Relaxed structures from a DFT study of interstitial H near the interface of GeO2 on Ge(001)

They can include metastable forms and reference structures, such as a clean host or a free molecule. Learned potentials proposed many of the starting structures, and made any amorphous part.

A periodic cell (Ge124H7O63, charge -1), relaxed in r2SCAN:
194
Lattice="11.3532 0 0 0 11.3532 0 0.4811 -0.3806 28.5721" pbc="T T T"
H 4.324 9.293 0.049
O 5.044 4.78 0.112
O 5.76 0.613 0.566
O 3.153 2.852 0.814
O 8.579 8.254 0.79
H 11.132 5.448 1.002
Ge 7.185 1.388 1.314
Ge 2.024 7.458 1.319
Ge 9.755 9.505 1.316
Ge 1.966 1.672 1.433
Ge 4.279 4.035 1.522
Ge 10.179 4.385 1.545
Ge 3.861 9.19 1.482
Ge 7.462 7.135 1.669
Ge 8.6 11.221 2.644
Ge 0.194 8.437 2.664
Ge 3.061 11.208 2.691
Ge 0.191 2.779 2.755
Ge 5.915 2.81 2.842
Ge 2.959 5.659 2.751
Ge 5.743 8.387 2.848
Ge 8.756 5.631 3.037
Ge 10.079 1.294 4.078
Ge 1.534 9.922 4.137
Ge 4.494 1.277 4.158
Ge 1.568 4.225 4.191
Ge 7.197 9.889 4.168
Ge 7.271 4.199 4.31
Ge 4.416 6.938 4.27
Ge 10.232 7.083 4.27
Ge 3.042 2.759 5.528
Ge 0.132 -0.056 5.579
Ge 8.73 2.728 5.587
Ge 2.982 8.468 5.554
Ge 8.698 8.497 5.566
Ge 5.87 -0.065 5.653
Ge 0.227 5.624 5.678
Ge 5.839 5.584 5.705
Ge 7.311 1.35 7.037
Ge 1.594 1.37 6.957
Ge 10.128 4.177 7.014
Ge 1.639 7.061 7.046
Ge 7.304 7.061 7.003
Ge 4.423 9.853 7.004
Ge 10.096 9.888 7.032
Ge 4.424 4.141 7.053
Ge 3.01 -0.05 8.381
Ge 0.216 2.782 8.418
Ge 5.886 2.757 8.445
Ge 3.049 5.632 8.444
Ge 8.71 5.622 8.402
Ge 0.183 8.458 8.431
Ge 5.877 8.459 8.421
Ge 8.709 -0.051 8.467
Ge 4.437 1.341 9.822
Ge 10.155 1.372 9.849
Ge 1.617 4.22 9.836
Ge 7.302 4.218 9.828
Ge 10.122 7.026 9.844
Ge 1.625 9.883 9.819
Ge 4.497 7.03 9.86
Ge 7.279 9.878 9.862
Ge 0.224 -0.062 11.24
Ge 3.077 2.826 11.221
Ge 8.747 2.832 11.231
Ge 3.079 8.491 11.232
Ge 5.827 -0.073 11.257
Ge 0.197 5.618 11.258
Ge 5.9 5.6 11.281
Ge 8.703 8.446 11.262
Ge 1.656 1.405 12.59
Ge 7.261 1.422 12.561
Ge 1.686 7.029 12.602
Ge 10.161 9.865 12.646
Ge 4.483 4.194 12.72
Ge 10.147 4.218 12.716
Ge 7.278 7.042 12.699
Ge 4.455 9.877 12.747
Ge 8.66 -0.007 13.905
Ge 0.305 8.437 14.024
Ge 3.054 0.079 14.073
Ge 0.265 2.753 14.054
Ge 5.925 2.759 14.13
Ge 3.089 5.678 14.091
Ge 8.726 5.667 14.121
Ge 5.834 8.392 14.17
Ge 10.105 1.318 15.354
Ge 1.694 4.188 15.447
Ge 7.339 9.913 15.364
Ge 1.557 10.055 15.413
Ge 10.266 7.036 15.478
Ge 4.569 1.288 15.608
Ge 7.318 4.23 15.552
Ge 4.274 7.146 15.694
H 2.644 9.451 16.338
Ge 9.245 8.969 16.551
Ge 10.95 10.829 16.685
Ge 9.018 2.964 16.77
Ge 11.418 5.351 16.832
Ge 5.667 5.516 16.829
Ge 3.385 3.063 16.858
Ge 5.858 10.999 16.944
O 10.182 4.168 17.314
O 4.536 4.279 17.473
Ge 2.507 7.867 17.679
H 6.676 0.504 17.919
H 0.641 5.805 18.158
O 6.466 6.341 18.199
O 8.572 8.6 18.152
O 11.034 0.148 18.337
O 8.584 2.178 18.308
O 2.598 2.425 18.317
Ge 4.446 9.458 18.335
O 3.887 10.945 19.197
O 2.301 7.086 19.405
O 6.733 3.808 19.515
O 5.513 8.689 19.581
Ge 6.362 7.178 19.737
O 10.724 7.319 19.692
Ge 9.257 8.293 19.724
O 1.114 9.554 19.706
Ge 8.273 2.997 19.81
Ge 11.153 10.698 19.876
Ge 2.624 2.897 19.996
Ge 0.983 7.87 20.21
O 1.074 3.611 20.338
O 9.589 4.049 20.275
O 3.829 4.13 20.263
O 9.711 9.847 20.418
O 7.936 7.47 20.494
Ge 5.503 4.346 20.661
Ge 3.971 0.129 20.832
O 5.668 6.062 20.925
O 11.579 0.608 20.973
O 2.916 1.508 21.012
O 8.049 1.837 21.101
O 5.607 0.576 21.284
Ge 10.997 3.857 21.295
O 3.478 10.169 21.877
Ge 6.565 1.824 22.032
O 1.093 7.857 21.95
O 5.858 3.428 22.118
O 11.123 5.371 22.111
Ge 11.244 1.02 22.626
O 10.715 2.679 22.55
O 5.63 8.326 22.618
Ge 11.707 6.706 23.024
O 10.043 -0.068 23.229
Ge 4.38 9.455 23.175
O 3.343 2.832 23.568
O 1.265 0.921 23.711
O 6.985 1.453 23.675
O 10.275 7.455 23.721
O 7.589 6.299 23.847
Ge 6.033 7.12 23.846
H 3.84 3.57 23.942
O 4.579 6.107 24.062
O 5.005 10.782 24.134
O 1.596 6.254 24.183
O 3.191 8.622 24.151
Ge 6.545 0.059 24.614
Ge 2.072 2.205 24.576
O 7.906 10.308 24.634
Ge 9.116 6.624 24.738
Ge 3.135 6.959 24.675
Ge 9.51 -0.325 24.878
O 0.95 3.501 24.893
O 9.992 5.17 25.178
O 5.976 8.222 25.226
O 10.451 9.733 25.564
H 9.499 0.933 25.724
O 2.803 1.51 26.007
Ge 11.248 4.28 26.022
O 8.662 7.569 26.147
O 6.396 0.671 26.254
O 3.107 6.809 26.42
O 1.673 10.187 26.484
Ge 7.02 8.013 26.595
O 10.411 2.98 26.858
Ge 11.5 9.446 26.903
O 11.769 7.727 26.989
Ge 2.633 0.154 27.075
O 0.891 5.097 27.218
O 6.305 6.627 27.371
Ge 1.715 6.642 27.496
O 6.881 9.481 27.532
O 4.175 10.78 27.47
Ge 5.913 10.966 27.545
O 8.145 4.404 27.646
Ge 9.347 3.246 28.236
O 10.783 9.962 28.419
O 1.763 0.674 28.502
O 8.565 1.686 28.514
Ge 6.951 5.416 28.469

A periodic cell (Ge124H7O63, net moment 1 μB), relaxed in r2SCAN:
194
Lattice="11.3532 0 0 0 11.3532 0 0.4811 -0.3806 28.5721" pbc="T T T"
H 4.351 9.258 0.043
O 5.068 4.752 0.098
O 5.767 0.599 0.574
O 3.174 2.825 0.806
O 8.587 8.227 0.783
H 11.157 5.429 1.023
Ge 7.199 1.381 1.304
Ge 2.022 7.444 1.294
Ge 9.758 9.487 1.295
Ge 1.972 1.651 1.405
Ge 4.294 4.015 1.508
Ge 10.194 4.359 1.529
Ge 3.871 9.161 1.471
Ge 7.471 7.109 1.662
Ge 8.609 11.203 2.63
Ge 0.202 2.75 2.741
Ge 2.963 5.639 2.726
Ge 0.2 8.419 2.651
Ge 3.068 11.181 2.672
Ge 5.926 2.792 2.84
Ge 5.753 8.361 2.84
Ge 8.767 5.599 3.026
Ge 4.504 1.249 4.145
Ge 10.095 1.264 4.068
Ge 1.549 9.89 4.133
Ge 1.582 4.197 4.174
Ge 7.21 9.863 4.154
Ge 7.287 4.171 4.311
Ge 4.427 6.906 4.253
Ge 10.244 7.054 4.258
Ge 3.053 2.73 5.518
Ge 8.748 2.695 5.584
Ge 3.002 8.427 5.55
Ge 8.71 8.469 5.555
Ge 0.146 11.268 5.573
Ge 5.884 11.258 5.643
Ge 0.244 5.592 5.667
Ge 5.847 5.556 5.698
Ge 1.607 1.34 6.953
Ge 7.33 1.311 7.034
Ge 4.437 4.107 7.046
Ge 10.151 4.141 7.011
Ge 1.665 7.009 7.047
Ge 7.314 7.034 6.994
Ge 4.441 9.818 6.998
Ge 10.112 9.854 7.025
Ge 3.026 -0.085 8.371
Ge 0.231 2.743 8.428
Ge 5.901 2.723 8.432
Ge 8.727 5.594 8.385
Ge 0.216 8.427 8.41
Ge 5.89 8.425 8.426
Ge 8.73 -0.088 8.475
Ge 3.06 5.568 8.468
Ge 4.453 1.304 9.808
Ge 7.325 4.18 9.805
Ge 10.166 6.987 9.808
Ge 1.643 9.851 9.816
Ge 10.183 1.328 9.869
Ge 1.638 4.14 9.886
Ge 4.503 6.993 9.863
Ge 7.298 9.84 9.872
Ge 8.764 2.804 11.226
Ge 8.778 8.415 11.229
Ge 3.08 8.455 11.238
Ge 0.261 -0.108 11.271
Ge 5.837 -0.089 11.251
Ge 3.084 2.703 11.283
Ge 0.207 5.582 11.261
Ge 5.918 5.551 11.26
Ge 7.273 1.405 12.555
Ge 1.656 7.025 12.616
Ge 7.384 6.963 12.612
Ge 1.702 1.249 12.732
Ge 4.507 4.133 12.699
Ge 10.175 4.169 12.72
Ge 10.2 9.826 12.675
Ge 4.453 9.864 12.732
Ge 8.706 0.001 13.885
Ge 3.075 5.622 14.025
Ge 5.985 8.42 13.969
Ge 0.303 2.72 14.072
Ge 5.932 2.719 14.142
Ge 8.741 5.606 14.132
Ge 0.292 8.389 14.121
Ge 3.053 -0.143 14.312
Ge 7.397 9.884 15.294
Ge 10.156 1.278 15.367
Ge 4.554 7.05 15.351
Ge 1.708 4.182 15.467
Ge 10.224 6.974 15.537
Ge 7.349 4.168 15.569
Ge 4.588 1.273 15.657
Ge 1.619 9.705 15.785
Ge 9.217 8.943 16.581
Ge 10.944 10.776 16.726
Ge 9.068 2.919 16.82
Ge 5.704 5.497 16.848
Ge 3.392 3.075 16.883
Ge 11.436 5.327 16.886
Ge 6.013 11.044 16.897
H 2.8 6.847 17.004
O 10.246 4.105 17.38
O 4.481 4.366 17.485
Ge 2.709 8.265 17.602
H 6.889 0.46 17.888
H 0.666 5.84 18.194
O 6.41 6.441 18.174
O 8.398 8.758 18.154
O 10.797 0.232 18.314
O 8.526 2.194 18.348
O 2.563 2.45 18.315
Ge 4.662 9.585 18.338
O 2.062 7.691 19.192
O 3.877 10.957 19.164
O 6.664 3.841 19.518
O 10.652 7.708 19.617
O 5.501 8.719 19.646
Ge 9.096 8.51 19.735
Ge 8.206 3.031 19.841
Ge 6.331 7.188 19.762
Ge 2.526 2.887 20.006
Ge 10.837 11.013 19.955
O 0.931 10.046 20.069
Ge 0.841 8.312 20.244
O 0.993 3.638 20.313
O 3.759 4.087 20.302
O 9.501 4.111 20.279
O 7.901 7.505 20.5
O 9.424 10.081 20.456
Ge 5.431 4.352 20.676
Ge 3.88 0.14 20.817
O 2.704 1.425 20.949
O 5.576 6.078 20.896
O 11.057 1.05 20.954
O 7.976 1.884 21.139
O 5.49 0.706 21.221
Ge 10.933 3.982 21.277
O 11.13 5.597 21.846
O 3.474 10.136 21.83
O 1.099 7.995 21.93
Ge 6.483 1.866 22.06
O 5.82 3.491 22.152
O 5.63 8.32 22.612
Ge 11.034 1.279 22.691
O 10.677 2.992 22.699
Ge 11.696 6.795 22.946
Ge 4.362 9.437 23.15
O 9.857 0.188 23.321
O 3.321 2.768 23.483
O 1.131 1.01 23.638
O 6.888 1.469 23.692
O 10.26 7.495 23.683
H 3.866 3.476 23.849
O 7.588 6.31 23.834
Ge 6.026 7.12 23.853
O 4.573 6.103 24.035
O 1.583 6.257 24.065
O 3.176 8.608 24.128
O 4.964 10.782 24.092
Ge 2.057 2.194 24.535
Ge 6.487 0.057 24.624
Ge 3.111 6.937 24.629
Ge 9.124 6.642 24.712
O 7.858 10.319 24.659
Ge 9.434 -0.27 24.963
O 1.057 3.557 24.951
O 10.026 5.19 25.108
O 5.963 8.219 25.23
O 10.475 9.794 25.501
H 9.376 0.898 25.921
O 2.817 1.421 25.906
Ge 11.246 4.292 26.001
O 8.67 7.591 26.12
O 6.332 0.669 26.26
O 3.06 6.758 26.368
O 1.684 10.141 26.494
Ge 7.026 8.013 26.588
O 10.396 2.976 26.802
O 11.739 7.721 26.924
Ge 11.481 9.443 26.865
Ge 2.629 0.132 27.051
O 0.819 5.115 27.246
O 6.323 6.618 27.361
Ge 1.681 6.646 27.469
O 6.886 9.48 27.527
O 4.159 10.764 27.505
O 8.17 4.407 27.625
Ge 5.898 10.953 27.559
Ge 9.362 3.236 28.208
O 10.757 9.943 28.384
O 1.758 0.708 28.456
O 8.566 1.683 28.497
Ge 6.966 5.401 28.454

A periodic cell (Ge124H7O63, charge -1), relaxed in r2SCAN:
194
Lattice="11.3532 0 0 0 11.3532 0 0.4811 -0.3806 28.5721" pbc="T T T"
O 5.043 4.768 0.103
H 4.335 9.275 0.061
O 5.749 0.588 0.57
O 3.149 2.84 0.804
O 8.563 8.242 0.777
H 11.126 5.432 1.015
Ge 7.17 1.38 1.318
Ge 2.009 7.461 1.322
Ge 9.733 9.505 1.288
Ge 1.963 1.663 1.435
Ge 4.271 4.027 1.516
Ge 3.858 9.182 1.492
Ge 10.174 4.37 1.558
Ge 7.452 7.128 1.673
Ge 8.591 11.214 2.644
Ge 2.949 5.649 2.748
Ge 0.177 8.444 2.657
Ge 3.056 11.2 2.699
Ge 0.188 2.764 2.765
Ge 5.903 2.803 2.847
Ge 5.737 8.376 2.859
Ge 8.747 5.621 3.043
Ge 10.076 1.278 4.086
Ge 1.528 9.911 4.145
Ge 4.491 1.267 4.169
Ge 1.566 4.213 4.199
Ge 7.195 9.877 4.176
Ge 7.266 4.185 4.32
Ge 4.411 6.922 4.274
Ge 10.226 7.077 4.271
Ge 3.039 2.746 5.542
Ge 0.128 -0.069 5.592
Ge 8.728 2.713 5.597
Ge 2.981 8.45 5.561
Ge 8.695 8.485 5.577
Ge 0.225 5.616 5.685
Ge 5.832 5.569 5.716
Ge 5.869 11.276 5.664
Ge 1.592 1.355 6.975
Ge 10.129 4.163 7.026
Ge 7.299 7.047 7.014
Ge 4.42 9.838 7.016
Ge 10.096 9.87 7.047
Ge 7.313 1.332 7.053
Ge 4.423 4.123 7.069
Ge 1.646 7.039 7.061
Ge 3.008 -0.068 8.401
Ge 0.217 2.768 8.439
Ge 8.711 5.61 8.413
Ge 0.194 8.443 8.44
Ge 5.874 8.444 8.44
Ge 8.71 -0.071 8.488
Ge 5.885 2.737 8.459
Ge 3.043 5.598 8.472
Ge 4.435 1.324 9.842
Ge 7.305 4.198 9.837
Ge 10.142 7.007 9.846
Ge 1.626 9.862 9.849
Ge 10.166 1.347 9.87
Ge 1.621 4.184 9.884
Ge 4.49 7.01 9.877
Ge 7.281 9.856 9.889
Ge 8.758 2.816 11.239
Ge 0.233 -0.079 11.282
Ge 5.813 -0.096 11.276
Ge 3.065 2.763 11.284
Ge 0.201 5.606 11.285
Ge 5.9 5.578 11.29
Ge 8.741 8.429 11.267
Ge 3.071 8.459 11.264
Ge 7.262 1.409 12.554
Ge 1.681 1.312 12.7
Ge 4.473 4.183 12.738
Ge 10.164 4.188 12.736
Ge 1.653 7.03 12.659
Ge 7.329 7.002 12.672
Ge 10.179 9.844 12.693
Ge 4.442 9.854 12.774
Ge 8.668 0 13.909
Ge 0.28 2.729 14.089
Ge 5.935 2.748 14.118
Ge 8.729 5.625 14.133
Ge 3.077 5.663 14.122
Ge 5.88 8.357 14.094
Ge 0.326 8.461 14.13
Ge 2.976 -0.123 14.242
Ge 7.352 9.872 15.317
Ge 10.141 1.268 15.381
Ge 4.573 1.254 15.547
Ge 1.681 4.177 15.515
Ge 10.234 7.011 15.496
Ge 7.326 4.19 15.57
Ge 4.325 7.185 15.632
Ge 1.736 9.691 15.815
Ge 9.236 8.97 16.558
Ge 11.019 10.765 16.684
Ge 9.032 2.919 16.804
Ge 3.434 3.021 16.841
Ge 5.659 5.516 16.801
Ge 11.388 5.35 16.88
Ge 5.901 11.011 16.888
O 10.178 4.138 17.366
O 4.522 4.285 17.478
Ge 2.525 7.816 17.578
H 6.707 0.423 17.944
O 8.464 8.696 18.146
Ge 4.446 9.392 18.116
H 0.59 5.838 18.208
O 6.444 6.364 18.177
O 10.863 0.213 18.3
O 2.866 2.202 18.369
O 8.543 2.21 18.373
H 3.429 0.419 18.698
O 3.831 11.043 19.223
O 2.18 7.347 19.415
O 6.673 3.849 19.538
O 5.44 8.742 19.474
Ge 6.297 7.229 19.688
O 10.646 7.531 19.696
Ge 9.139 8.431 19.728
Ge 8.238 3.083 19.839
O 0.997 9.818 19.826
Ge 10.957 10.872 19.887
Ge 2.581 2.882 19.971
O 0.962 3.497 20.065
Ge 0.888 8.112 20.245
O 3.739 4.135 20.302
O 9.528 4.176 20.308
O 9.53 9.996 20.439
O 7.838 7.557 20.49
Ge 5.427 4.407 20.651
Ge 3.933 0.218 20.948
O 5.55 6.13 20.863
O 11.291 0.839 20.955
O 2.766 1.498 21.046
O 5.561 0.742 21.239
O 8.026 1.97 21.181
Ge 11.032 3.956 21.175
O 11.524 5.497 21.781
O 3.534 10.139 21.82
O 0.971 8.092 21.998
Ge 6.526 1.951 22.077
O 5.791 3.541 22.142
Ge 11.133 1.207 22.645
O 10.803 2.924 22.568
O 5.622 8.299 22.611
Ge 11.691 6.775 22.938
Ge 4.393 9.435 23.173
O 9.889 0.209 23.305
O 3.337 2.789 23.558
O 10.148 7.327 23.568
O 1.184 0.976 23.677
O 6.886 1.54 23.718
H 3.826 3.544 23.908
O 7.513 6.216 23.862
Ge 5.986 7.085 23.851
O 4.51 6.108 24.046
O 3.178 8.645 24.141
O 4.994 10.813 24.062
O 1.522 6.331 24.158
Ge 6.506 0.102 24.622
Ge 2.052 2.2 24.576
O 7.869 10.359 24.63
Ge 9.065 6.561 24.705
Ge 3.077 6.979 24.664
Ge 9.464 -0.271 24.937
O 1.004 3.542 24.943
O 9.975 5.134 25.156
O 5.95 8.21 25.211
O 10.473 9.756 25.463
H 9.433 0.88 25.919
O 2.788 1.454 25.974
Ge 11.234 4.279 26.037
O 8.65 7.58 26.076
O 6.333 0.68 26.265
O 3.058 6.814 26.404
O 1.652 10.159 26.49
Ge 7.012 8.004 26.573
O 10.404 2.966 26.857
Ge 11.456 9.441 26.86
O 11.722 7.723 26.951
Ge 2.612 0.127 27.078
O 0.841 5.117 27.242
O 6.318 6.608 27.346
Ge 1.674 6.66 27.5
O 6.882 9.479 27.498
O 4.153 10.743 27.463
O 8.154 4.404 27.647
Ge 5.889 10.948 27.552
Ge 9.343 3.235 28.245
O 10.702 9.956 28.358
O 1.753 0.666 28.501
O 8.54 1.682 28.51
Ge 6.95 5.408 28.469

A periodic cell (Ge124H7O63, charge -1), relaxed in r2SCAN:
194
Lattice="11.3532 0 0 0 11.3532 0 0.4811 -0.3806 28.5721" pbc="T T T"
H 4.346 9.272 0.049
O 5.004 4.829 0.104
O 5.791 0.566 0.577
O 3.163 2.822 0.814
O 8.574 8.223 0.781
H 11.139 5.421 1.006
Ge 7.215 1.363 1.309
Ge 2.027 7.428 1.278
Ge 9.758 9.467 1.307
Ge 1.97 1.645 1.434
Ge 4.281 4.024 1.51
Ge 10.181 4.351 1.525
Ge 3.86 9.159 1.476
Ge 7.45 7.106 1.657
Ge 8.603 11.182 2.648
Ge 2.942 5.627 2.744
Ge 0.193 8.39 2.652
Ge 3.053 11.17 2.696
Ge 0.18 2.742 2.751
Ge 5.917 2.782 2.827
Ge 5.73 8.349 2.852
Ge 8.742 5.587 3.021
Ge 10.074 1.255 4.088
Ge 1.524 9.872 4.145
Ge 4.489 1.246 4.153
Ge 1.551 4.188 4.191
Ge 7.184 9.851 4.168
Ge 7.262 4.16 4.316
Ge 4.396 6.901 4.275
Ge 10.216 7.036 4.262
Ge 3.021 2.714 5.53
Ge 8.711 2.681 5.603
Ge 2.961 8.415 5.581
Ge 8.674 8.447 5.563
Ge 0.117 11.248 5.591
Ge 5.815 5.538 5.711
Ge 0.201 5.574 5.685
Ge 5.852 11.247 5.658
Ge 1.577 1.323 6.976
Ge 10.106 4.127 7.036
Ge 7.272 7.017 7.016
Ge 4.402 9.813 7.023
Ge 10.065 9.834 7.033
Ge 7.287 1.299 7.058
Ge 4.396 4.091 7.062
Ge 1.606 6.996 7.074
Ge 2.985 -0.1 8.412
Ge 0.185 2.72 8.448
Ge 8.674 5.572 8.417
Ge 0.143 8.409 8.441
Ge 5.848 2.704 8.461
Ge 3.012 5.554 8.479
Ge 5.84 8.409 8.45
Ge 8.681 11.237 8.486
Ge 7.264 4.161 9.841
Ge 1.582 9.826 9.836
Ge 4.409 1.292 9.864
Ge 10.13 1.293 9.878
Ge 1.584 4.135 9.899
Ge 4.442 6.976 9.886
Ge 10.076 6.983 9.86
Ge 7.245 9.824 9.9
Ge 8.708 2.761 11.233
Ge 0.194 -0.142 11.289
Ge 5.802 -0.115 11.305
Ge 3.02 2.708 11.313
Ge 5.854 5.546 11.292
Ge 11.506 5.579 11.275
Ge 3.01 8.43 11.264
Ge 8.664 8.39 11.308
Ge 7.253 1.369 12.621
Ge 1.625 1.246 12.727
Ge 4.439 4.143 12.738
Ge 10.102 4.157 12.693
Ge 1.577 7.019 12.668
Ge 7.228 6.966 12.73
Ge 10.136 9.793 12.709
Ge 4.387 9.828 12.759
Ge 8.645 -0.091 13.965
Ge 11.561 2.714 14.046
Ge 2.979 5.601 14.079
Ge 8.694 5.583 14.12
Ge 5.864 2.705 14.155
Ge 11.508 8.328 14.179
Ge 5.793 8.39 14.152
Ge 2.986 -0.155 14.272
Ge 10.092 1.278 15.37
Ge 7.38 9.762 15.395
Ge 1.628 4.128 15.474
Ge 4.52 1.242 15.648
Ge 7.266 4.187 15.55
Ge 4.271 7.037 15.608
Ge 10.035 6.962 15.631
Ge 1.493 9.755 15.719
Ge 9.354 9.106 16.699
Ge 8.96 2.911 16.767
Ge 11.335 5.284 16.838
Ge 11.589 0.15 16.88
Ge 3.365 3.063 16.896
Ge 5.654 5.491 16.869
Ge 6.047 11.105 16.873
Ge 2.937 8.414 17.271
H 1.29 1.142 17.378
O 10.195 4.017 17.353
O 4.515 4.278 17.518
H 6.898 0.615 17.803
H 0.625 5.674 18.153
O 6.387 6.416 18.204
O 8.399 8.765 18.221
O 10.542 -0.084 18.336
O 8.457 2.179 18.317
O 2.614 2.517 18.411
Ge 4.708 9.727 18.37
O 2.116 7.455 18.608
O 3.941 11.08 19.24
O 10.691 7.465 19.407
O 6.709 3.89 19.568
O 5.497 8.745 19.642
Ge 9.191 8.361 19.707
O 1.088 9.763 19.715
Ge 8.232 3.027 19.812
Ge 6.363 7.229 19.752
Ge 0.968 8.018 19.814
Ge 11.001 10.749 19.926
Ge 2.619 2.996 20.078
O 9.593 4.044 20.201
O 1.096 3.758 20.431
O 3.827 4.214 20.375
O 7.95 7.433 20.501
O 9.707 9.78 20.618
Ge 5.507 4.43 20.74
Ge 3.955 0.239 20.892
O 11.435 0.742 20.924
O 5.643 6.154 20.96
O 2.841 1.568 21.061
O 8.036 1.907 21.142
O 5.58 0.712 21.338
Ge 10.946 3.914 21.293
O 1.286 7.6 21.491
O 3.488 10.246 21.895
Ge 6.572 1.921 22.102
O 10.904 5.436 22.104
O 5.895 3.537 22.201
Ge 11.213 1.103 22.617
O 10.688 2.763 22.578
O 5.691 8.437 22.577
Ge 0.443 6.748 22.775
O 10.032 0.006 23.233
Ge 4.417 9.515 23.169
O 3.393 2.824 23.586
O 10.464 7.575 23.616
O 1.264 0.97 23.661
O 6.995 1.52 23.733
O 7.714 6.437 23.703
Ge 6.123 7.193 23.762
O 1.708 6.261 23.893
H 3.904 3.54 23.981
O 4.68 6.157 23.957
O 3.227 8.64 24.104
O 5.022 10.832 24.153
Ge 3.192 6.951 24.545
Ge 6.564 0.101 24.642
Ge 2.086 2.22 24.566
Ge 9.252 6.74 24.597
O 7.926 10.353 24.632
Ge 9.525 -0.271 24.888
O 0.989 3.54 24.87
O 10.04 5.255 25.102
O 6.036 8.242 25.178
O 10.497 9.797 25.54
H 9.504 0.978 25.744
O 2.792 1.498 25.994
Ge 11.24 4.313 25.965
O 8.75 7.644 26.028
O 6.42 0.681 26.289
O 3.093 6.722 26.28
Ge 7.104 8.017 26.528
O 1.715 10.16 26.489
O 10.38 3.01 26.778
O 11.797 7.72 26.895
Ge 11.524 9.44 26.879
Ge 2.655 0.144 27.072
O 0.869 5.101 27.192
O 6.404 6.607 27.277
Ge 1.736 6.631 27.417
O 6.917 9.459 27.504
O 4.2 10.774 27.465
O 8.116 4.345 27.645
Ge 5.941 10.938 27.551
Ge 9.359 3.223 28.203
Ge 6.952 5.409 28.438
O 10.8 9.912 28.406
O 1.775 0.659 28.494
O 8.607 1.647 28.506
